Relaxed crystal structures

CaRhCuZn3 (P-6m2), relaxed in r2SCAN:
{"group": "P-6m2", "cell": {"a": 5.26, "c": 4.112}, "sites": [["Ca", "1a", 0, 0, 0], ["Cu", "1c", "1/3", "2/3", 0], ["Rh", "1e", "2/3", "1/3", 0], ["Zn", "3k", 0.4992, 0.5008, 0.5]]}

CaPdCu2Zn2 (Amm2), relaxed in r2SCAN:
{"group": "Amm2", "cell": {"a": 4.173, "b": 5.229, "c": 8.924}, "sites": [["Ca", "2a", 0, 0, 0], ["Cu", "2a", 0, 0, 0.3351], ["Pd", "2a", 0, 0, 0.6673], ["Cu", "2b", 0.5, 0, 0.4946], ["Zn", "4e", 0.5, 0.2469, 0.2501]]}

CaNiCu3Al (Amm2), relaxed in r2SCAN:
{"group": "Amm2", "cell": {"a": 4.002, "b": 5.166, "c": 8.721}, "sites": [["Ca", "2a", 0, 0, 0], ["Cu", "2a", 0, 0, 0.3364], ["Ni", "2a", 0, 0, 0.6603], ["Al", "2b", 0.5, 0, 0.5047], ["Cu", "4e", 0.5, 0.2511, 0.2518]]}

Ca4PdCd3 (Im-3m), relaxed in PBEsol:
{"group": "Im-3m", "cell": {"a": 7.384}, "sites": [["Ca", "8c", 0.25, 0.25, 0.25], ["Pd", "2a", 0, 0, 0], ["Cd", "6b", 0, 0.5, 0.5]]}

CaMg2PdAg2 (P-3m1), relaxed in PBEsol:
{"group": "P-3m1", "cell": {"a": 4.745, "c": 5.847}, "sites": [["Ca", "1b", 0, 0, 0.5], ["Pd", "1a", 0, 0, 0], ["Mg", "2d", "1/3", "2/3", 0.1561], ["Ag", "2d", "1/3", "2/3", 0.6934]]}

CaThBe2Si2 (P-3m1), relaxed in r2SCAN:
{"group": "P-3m1", "cell": {"a": 3.935, "c": 8.542}, "sites": [["Ca", "1a", 0, 0, 0], ["Th", "1b", 0, 0, 0.5], ["Be", "2d", "1/3", "2/3", 0.2604], ["Si", "2d", "1/3", "2/3", 0.7486]]}

CaThGa4 (P6/mmm), relaxed in PBEsol:
{"group": "P6/mmm", "cell": {"a": 4.23, "c": 8.473}, "sites": [["Ca", "1a", 0, 0, 0], ["Th", "1b", 0, 0, 0.5], ["Ga", "4h", "1/3", "2/3", 0.2583]]}

CaThBe2Si2 (Pmma), no spin, relaxed in r2SCAN:
{"group": "Pmma", "cell": {"a": 8.511, "b": 3.939, "c": 6.802}, "sites": [["Ca", "2a", 0, 0, 0], ["Th", "2d", 0, 0.5, 0.5], ["Be", "2e", 0.25, 0, 0.3336], ["Si", "2e", 0.25, 0, 0.6661], ["Be", "2f", 0.25, 0.5, 0.8327], ["Si", "2f", 0.25, 0.5, 0.1672]]}

CaPdCu2Be2 (Cmmm), relaxed in r2SCAN:
{"group": "Cmmm", "cell": {"a": 5.036, "b": 9.296, "c": 3.565}, "sites": [["Ca", "2a", 0, 0, 0], ["Be", "4i", 0, 0.3261, 0], ["Pd", "2c", 0.5, 0, 0.5], ["Cu", "4f", 0.25, 0.25, 0.5]]}

CaPdCu2Be2 (Imma), no spin, relaxed in r2SCAN:
{"group": "Imma", "cell": {"a": 9.332, "b": 7.03, "c": 5.06}, "sites": [["Ca", "4e", 0, 0.25, 0.9776], ["Be", "8i", 0.3247, 0.25, 0.0404], ["Pd", "4b", 0, 0, 0.5], ["Cu", "8g", 0.25, 0.9783, 0.25]]}

CaGaGe (P63/mmc), relaxed in PBEsol:
{"group": "P6_3/mmc", "cell": {"a": 4.197, "c": 16.897}, "sites": [["Ca", "2a", 0, 0, 0], ["Ca", "2b", 0, 0, 0.25], ["Ga", "4f", "1/3", "2/3", 0.1538], ["Ge", "4f", "1/3", "2/3", 0.6117]]}

CaNiCu2Zn2 (Amm2), relaxed in r2SCAN:
{"group": "Amm2", "cell": {"a": 4.004, "b": 5.158, "c": 8.857}, "sites": [["Ca", "2a", 0, 0, 0], ["Cu", "2a", 0, 0, 0.3358], ["Ni", "2a", 0, 0, 0.6662], ["Cu", "2b", 0.5, 0, 0.5007], ["Zn", "4e", 0.5, 0.2528, 0.2488]]}
